Relaxed structures from a DFT study of an O vacancy near the interface of monoclinic HfO2(001) on amorphous SiO2

They can include metastable forms and reference structures, such as a clean host or a free molecule. Learned potentials proposed many of the starting structures, and made any amorphous part.

A periodic cell (Hf100O355Si78, charge +2), relaxed in HSE06:
533
Lattice="11.5873 11.5557 0 -11.3424 11.5557 0 0 0 26.6217" pbc="T T T"
O 0.648 15.646 0.047
O -0.966 1.847 0.1
O 0.53 4.097 0.057
O 2.888 8.663 0.101
O 7.941 8.85 0.102
O -3.517 8.856 0.104
O -8.011 11.339 0.097
O 3.457 11.337 0.114
O -0.849 13.397 0.1
O 3.003 20.214 0.081
O 1.202 6.751 0.235
O 1.316 18.3 0.222
O -5.202 15.726 0.324
O 6.262 15.718 0.297
O -1.822 5.308 0.541
O 0.597 9.319 0.519
O -8.562 13.869 0.519
O 2.902 13.867 0.509
O -1.711 16.862 0.532
O 0.713 20.872 0.508
Hf 5.7 11.419 0.642
O -3.885 11.837 0.609
O 7.584 11.838 0.597
O -5.991 7.034 0.736
Hf -5.771 11.419 0.651
O 5.471 7.033 0.751
Hf 3.563 6.801 0.93
Hf 3.687 18.355 0.917
Hf -1.462 9.032 0.967
Hf -1.344 20.585 0.959
Hf 0.782 2.254 1.218
Hf -3.723 4.514 1.23
Hf 0.902 13.802 1.212
Hf -3.597 16.067 1.252
Hf -2.222 12.367 1.398
Hf 9.249 12.366 1.388
Hf -6.631 14.765 1.394
Hf 4.832 14.762 1.37
Hf -9.063 10.114 1.543
Hf 0.13 5.605 1.59
Hf 2.407 10.11 1.565
Hf 0.247 17.155 1.574
Hf -4.642 8.02 1.667
Hf 6.815 8.028 1.676
O 3.61 4.934 1.776
O -10.152 11.889 1.78
O 1.318 11.885 1.787
O -3.041 14.264 1.82
O 8.428 14.268 1.806
O 3.731 16.485 1.755
O -5.619 9.757 1.882
O 5.834 9.761 1.891
O -0.831 7.373 2.017
O -0.716 18.927 2.006
O -1.343 10.714 2.396
O 10.123 10.714 2.396
O -5.879 13.029 2.374
O 5.578 13.024 2.351
O 0.906 3.794 2.549
O -3.724 6.189 2.459
O 1.02 15.35 2.534
O -3.606 17.749 2.471
O -8.19 8.373 2.559
O 3.28 8.366 2.588
O -0.647 1.767 2.739
O -2.85 8.687 2.722
O 8.612 8.693 2.718
O -0.527 13.321 2.733
O -7.626 10.981 2.794
O 3.831 10.966 2.836
O -5.045 15.6 2.842
O 6.42 15.6 2.813
O 1.773 17.84 2.836
O 1.652 6.283 2.867
O -1.141 5.137 3.242
O -7.81 14.429 3.23
O 3.649 14.427 3.21
O -1.029 16.69 3.226
O 1.239 9.75 3.285
O -3.21 12.131 3.278
O 8.253 12.133 3.259
O 1.361 21.313 3.266
O -5.591 7.604 3.473
O 5.878 7.604 3.494
Hf -11.127 11.577 3.644
Hf 0.33 11.573 3.645
Hf 2.617 4.637 3.702
Hf -1.97 6.988 3.708
Hf -6.637 9.372 3.733
Hf -4.208 13.861 3.682
Hf 7.268 13.87 3.658
Hf 2.736 16.198 3.681
Hf -1.849 18.543 3.693
Hf 4.83 9.368 3.765
Hf -7.377 12.63 4.027
Hf 4.083 12.641 4.016
Hf 1.767 7.951 4.143
Hf -2.806 10.321 4.089
Hf 8.664 10.332 4.077
Hf -0.495 14.929 4.141
Hf 1.883 19.509 4.114
Hf -0.61 3.373 4.153
Hf -5.152 5.719 4.155
Hf -5.036 17.269 4.176
O -9.413 12.374 4.417
O 2.049 12.37 4.415
O -2.613 3.048 4.515
O 4.316 5.404 4.512
O -4.818 10.044 4.462
O 6.65 10.066 4.462
O -2.499 14.611 4.516
O 4.437 16.968 4.474
O -0.24 7.58 4.586
O -0.124 19.138 4.568
O -0.931 10.575 5.042
O 10.533 10.577 5.046
O -5.49 12.897 5.045
O 5.976 12.906 5.019
O 1.298 3.661 5.113
O -3.253 5.952 5.116
O 1.411 15.221 5.092
O -3.133 17.507 5.124
O -7.834 8.281 5.151
O 3.641 8.277 5.195
O -0.32 1.487 5.344
O -0.2 13.046 5.328
O -2.515 8.404 5.382
O -7.092 10.745 5.352
O 4.388 10.736 5.412
O -4.747 15.364 5.41
O 6.728 15.377 5.366
O 2.178 17.661 5.415
O -2.392 19.956 5.374
O 2.069 6.097 5.457
O -3.195 11.329 5.915
O 8.275 11.361 5.894
O -7.754 13.643 5.905
O 3.707 13.65 5.878
O 1.477 20.555 5.916
O -0.969 4.4 5.967
O -5.515 6.64 6.028
O 1.366 8.993 5.95
O -0.858 15.965 5.952
O 5.953 6.647 6.054
Hf 1.588 1.77 6.281
Hf -2.981 4.078 6.337
Hf -0.618 8.634 6.348
Hf -5.188 10.981 6.288
Hf 6.298 11.014 6.284
Hf 1.705 13.332 6.262
Hf -2.864 15.62 6.344
Hf -0.488 20.208 6.328
Hf 3.925 6.38 6.39
Hf 4.045 17.96 6.352
Hf -8.364 9.684 6.736
Hf -1.45 11.997 6.687
Hf 10.021 11.997 6.701
Hf -6.038 14.33 6.723
Hf 5.432 14.381 6.659
Hf 0.767 5.084 6.804
Hf -3.774 7.368 6.781
Hf 3.091 9.684 6.772
Hf 0.873 16.66 6.77
Hf -3.613 18.898 6.756
O -9.34 11.471 7.039
O 2.14 11.476 7.043
O -4.743 9.151 7.116
O 6.77 9.166 7.087
O -2.384 13.807 7.139
O 4.483 16.153 7.135
O 4.391 4.582 7.195
O 9.078 13.804 7.154
O -0.068 18.449 7.246
O -0.154 6.874 7.259
O -0.595 10.31 7.63
O 6.295 12.68 7.634
O -0.499 21.855 7.65
O 1.653 3.379 7.733
O -5.146 12.632 7.665
O 1.748 14.958 7.696
O -2.899 5.678 7.764
O -7.474 7.99 7.762
O 3.99 7.961 7.823
O -2.783 17.23 7.78
O -6.682 10.541 7.933
O 0.213 12.881 7.929
O 0.088 1.31 7.954
O -4.318 15.195 8.021
O 7.131 15.202 7.976
O 2.542 17.519 8.034
O 2.44 5.952 8.11
O -2.11 8.206 8.05
O 4.813 10.548 8.051
O -2.045 19.774 8.07
O -2.534 11.646 8.509
O 8.863 11.608 8.5
O -7.074 14.015 8.547
O 4.347 14.069 8.457
O 2.117 20.883 8.506
O -0.332 4.714 8.621
O 1.982 9.334 8.552
O -0.213 16.295 8.617
O -4.82 7.036 8.67
O 6.615 7.003 8.684
Hf 5.711 8.778 8.82
Hf -5.806 8.819 8.934
Hf -10.377 11.14 8.862
Hf 1.048 11.159 8.857
Hf -3.44 13.433 8.905
Hf 8.006 13.42 8.884
Hf 3.343 4.255 9.001
Hf 3.406 15.835 8.953
Hf -1.257 6.509 9.069
Hf -1.13 18.092 9.079
Hf 4.753 12.323 9.201
Hf -2.104 9.859 9.339
Hf -6.636 12.171 9.278
Hf 0.16 2.915 9.376
Hf -4.392 5.21 9.414
Hf 9.362 9.853 9.365
Hf 0.257 14.483 9.351
Hf 2.599 19.141 9.45
Hf 2.446 7.628 9.509
Hf -4.238 16.737 9.452
O 2.816 11.851 9.628
O -4.073 9.509 9.748
O -8.629 11.831 9.657
O -1.836 2.409 9.861
O 0.528 7.096 9.946
O 7.218 9.6 9.884
O -1.719 14.009 9.867
O 5.196 16.455 9.853
O 0.637 18.675 9.93
O -6.215 16.387 9.976
O -0.236 10.165 10.176
O -0.12 21.736 10.169
O 2.026 3.283 10.329
O 6.587 12.304 10.265
O -4.749 12.383 10.261
O 2.118 14.761 10.281
O -2.536 5.33 10.372
O -7.052 7.749 10.389
O 4.433 8.642 10.444
O -2.411 16.941 10.43
O -6.326 10.229 10.519
O 0.563 12.57 10.524
O 7.422 14.785 10.499
O 0.496 1.022 10.554
O -4.014 14.835 10.569
O 2.94 17.176 10.63
O 2.983 5.752 10.722
O -1.66 19.482 10.741
O -1.781 7.834 10.78
O 4.396 13.284 10.991
O -2.504 10.929 11.142
O 9.005 11 11.136
O -7.013 13.2 11.069
O 2.219 20.39 11.118
O -0.236 3.876 11.244
O 1.991 8.749 11.252
O -0.103 15.434 11.251
O -4.763 6.097 11.521
Hf -8.993 12.741 11.528
Hf 2.412 12.819 11.476
Hf -2.274 3.605 11.555
Hf -4.402 10.409 11.618
Hf -2.124 15.156 11.605
Hf 4.821 17.467 11.626
O -4.657 17.724 11.607
Hf 7.227 10.419 11.748
Hf 0.242 19.787 11.729
Hf 4.777 5.66 11.836
Hf 0.039 8.133 11.798
Hf -0.709 11.491 11.809
Hf 10.802 11.562 11.841
Hf -5.19 13.682 11.822
Hf 6.227 13.721 11.782
Hf -7.605 9.438 11.9
Hf 1.66 16.161 12.026
Hf 1.525 4.568 12.063
Hf 3.641 9.365 12.138
O 3.106 11.19 12.214
O -8.429 11.121 12.34
Hf -3.089 6.977 12.428
O -3.938 8.722 12.403
Hf -2.888 18.543 12.448
O 5.133 15.403 12.483
O 1.441 6.729 12.647
O 7.73 8.792 12.566
O -6.306 15.33 12.63
O 1.591 18.405 12.584
O -0.454 9.789 12.702
O -0.311 21.398 12.68
O 2.536 2.835 12.85
O -1.685 13.168 12.802
O 9.762 13.205 12.805
O 2.645 14.451 12.825
O 5.457 10.514 12.922
O -4.118 12.182 12.891
O 7.336 12.219 12.91
O 4.005 7.499 13.008
O -7.456 7.671 12.991
O 7.719 14.61 13.009
O -2.151 4.901 13.083
O -6.004 10.452 13.1
O 0.867 12.119 13.083
O -3.709 14.579 13.058
O -1.985 16.478 13.105
O -10.626 12.187 13.165
O -0.837 18.594 13.191
O -0.987 6.993 13.252
O 3.407 16.913 13.273
O 3.242 5.216 13.389
O 4.875 13.131 13.537
Si 4.1 14.67 13.522
O -6.579 13.065 13.605
Si -7.386 14.546 13.62
Si 2.846 18.409 13.603
O 0.413 4.641 13.667
Si 2.703 6.718 13.653
Si -3.069 13.214 13.662
Si 8.377 13.276 13.654
O 0.599 16.302 13.662
Si -0.916 5.479 13.976
Si -0.745 17.104 13.968
Si 5.184 11.594 14.143
O 1.693 9.7 14.178
Si -6.305 11.533 14.268
O 1.733 21.341 14.272
O -3.397 6.882 14.398
Si 0.888 11.184 14.39
O -3.227 18.415 14.413
Si -10.622 11.249 14.477
O 3.987 10.904 14.948
O -0.592 10.946 15.033
O 4.002 15.014 15.047
O 2.344 7.317 15.105
O -7.527 10.97 15.11
O 10.798 10.984 15.05
O -7.523 14.889 15.141
O 2.44 18.933 15.075
O 6.252 11.794 15.321
O -3.124 13.183 15.281
O 8.31 13.243 15.27
O -5.189 11.766 15.394
Si 1.675 8.732 15.524
O -2.433 9.052 15.55
Si 1.74 20.322 15.549
O -1.088 5.273 15.569
O 8.972 9.079 15.585
O 1.735 11.883 15.595
O -0.917 16.907 15.561
O -9.808 11.929 15.718
Si -3.205 7.627 15.799
Si -3.085 19.178 15.81
O 0.138 8.608 15.947
O 0.191 20.16 15.946
Si -1.054 9.725 16.009
Si -0.976 21.3 16.018
Si 2.994 11.069 16.212
Si -4.439 12.903 16.248
Si 6.995 12.914 16.218
Si -8.56 11.087 16.332
O 6.787 7.808 16.423
O -4.653 7.863 16.439
O -5.326 14.262 16.427
O 6.097 14.256 16.427
Si -6.735 15.076 16.53
Si 4.71 15.109 16.484
O 2.533 9.559 16.623
O 4.748 5.115 16.721
O -9.028 9.566 16.704
O 4.885 16.685 16.753
O -2.399 6.85 16.997
O -2.273 18.424 17.017
Si -1.199 5.777 17.104
Si -1.051 17.374 17.104
O 3.632 11.874 17.434
O -1.172 10.293 17.494
O 10.285 10.316 17.505
O 3.634 14.507 17.512
O 0.188 6.479 17.553
O -6.866 7.677 17.646
O 4.59 7.657 17.648
O -7.921 11.858 17.58
O -7.754 14.504 17.624
O 0.322 18.082 17.577
O -4.134 12.308 17.713
O 7.311 12.28 17.662
Si -5.369 8.305 17.798
Si 6.096 8.271 17.79
Si 4.224 6.095 17.913
O -5.169 9.895 17.884
O 6.319 9.858 17.867
Si 4.352 17.675 17.928
O 2.651 5.946 18.146
O -1.291 16.208 18.239
O 2.78 17.519 18.158
O -1.443 4.637 18.263
Si 3.225 13.182 18.321
Si -8.248 13.206 18.428
O 1.653 13.116 18.641
O 1.517 1.678 18.726
Si 7.046 11.039 18.702
Si -4.422 11.052 18.73
Si 1.223 6.316 18.779
Si 1.359 17.9 18.797
Si -1.377 10.547 19.066
Si 10.091 10.563 19.076
O 5.047 5.585 19.202
O -4.79 7.691 19.192
O 6.677 7.653 19.18
O 5.165 17.181 19.229
O -2.975 10.635 19.341
O 8.489 10.659 19.342
O -0.601 11.9 19.454
O 10.88 11.905 19.478
O 1.338 7.68 19.616
O 4.119 13.199 19.642
O 1.484 19.258 19.638
Si -0.735 4.344 19.727
O 0.672 5.144 19.741
Si -0.59 15.9 19.701
Si 0.546 12.965 19.823
O -7.361 13.207 19.753
O 0.8 16.728 19.753
Si 0.407 1.437 19.885
O -0.691 9.35 19.914
O 5.987 11.345 19.876
O -5.471 11.352 19.915
O -0.572 20.912 19.916
O -0.423 2.801 20.035
Si 6.174 6.379 20.035
O -0.237 14.357 19.953
Si -5.29 6.419 20.053
O -4.042 5.457 20.337
O -3.921 16.973 20.324
O 1.849 10.08 20.45
Si 0.75 8.88 20.495
O -9.626 10.103 20.474
Si 0.869 20.453 20.504
Si -6.494 12.285 20.739
Si 4.967 12.301 20.672
O -1.52 16.343 20.95
O -1.645 4.836 20.971
O -10.123 12.527 21.229
O 1.346 12.516 21.177
O 5.461 6.779 21.441
O -5.993 6.812 21.467
O 3.832 11.51 21.549
O 5.96 13.268 21.483
Si -3.118 4.997 21.577
Si -9.24 11.203 21.613
Si 2.229 11.198 21.575
O -7.63 11.483 21.606
O -5.489 13.229 21.562
Si -2.987 16.53 21.564
O -6.105 15.721 21.989
O 5.354 15.746 21.975
O 0.569 8.451 22.051
O 0.673 20.015 22.055
O -3.58 15.122 22.164
O 7.874 15.134 22.151
Si -5.079 14.534 22.392
Si 6.37 14.545 22.356
Si 5.04 5.676 22.546
Si 5.162 17.25 22.552
O -3.155 6.168 22.72
O -3.026 17.718 22.69
O -9.738 10.578 23.043
O 1.739 10.58 23.012
O 3.55 5.811 23.09
O 3.668 17.377 23.087
Si 0.763 9.314 23.403
Si 0.869 20.867 23.411
O -5.466 5.833 23.848
O -5.336 17.396 23.831
O -0.67 9.805 23.944
O -5.272 14.04 23.931
O 6.165 14.011 23.881
Si -4.072 6.595 24
Si -3.938 18.153 23.974
O -0.561 21.359 23.955
O 7.14 8.164 24.237
O -4.342 8.16 24.258
O -1.197 12.249 24.324
O 10.27 12.255 24.326
O -0.216 2.989 24.417
O 1.706 4.701 24.369
O -0.096 14.535 24.413
O 1.822 16.248 24.354
O -3.169 10.403 24.481
O 8.289 10.416 24.488
Si 3.337 16.729 24.54
Si 3.221 5.184 24.552
O 1.344 8.401 24.605
O -7.808 12.998 24.595
O 3.642 12.975 24.587
O 1.448 19.937 24.598
O -0.764 5.498 24.767
Si -1.642 10.758 24.788
Si 9.816 10.768 24.792
O -0.642 17.049 24.761
Si -6.535 14 24.909
Si 4.917 13.98 24.88
O 4.249 15.436 24.915
O -7.207 15.454 24.944
Si 0.332 4.365 25.067
Si 0.451 15.914 25.057
Si -0.363 1.617 25.203
Si -0.246 13.165 25.203
O -3.329 6.026 25.333
Si -4.178 9.414 25.282
Si 7.286 9.41 25.275
O -3.203 17.581 25.306
O 3.458 6.236 25.697
O -5.506 10.206 25.703
O 5.954 10.193 25.7
O -10.208 12.643 25.685
O 1.251 12.632 25.691
O 3.578 17.771 25.693
Si -1.783 6.213 25.787
Si -1.665 17.766 25.776
O -1.318 7.716 26.022
Si -8.574 12.665 25.984
Si 2.887 12.654 25.985
O -1.201 19.269 26.017
Si 1.392 8.227 26.201
Si 1.505 19.775 26.193
O -1.485 10.763 26.409
O 9.975 10.771 26.413
O -6.14 13.397 26.382
O 5.325 13.389 26.355
